Relaxed crystal structures

CdSiN2 (I-42d), relaxed in r2SCAN+rVV10:
{"group": "I-42d", "cell": {"a": 4.793, "c": 8.137}, "sites": [["Cd", "4a", 0, 0, 0], ["Si", "4b", 0, 0, 0.5], ["N", "8d", 0.3422, 0.25, 0.125]]}
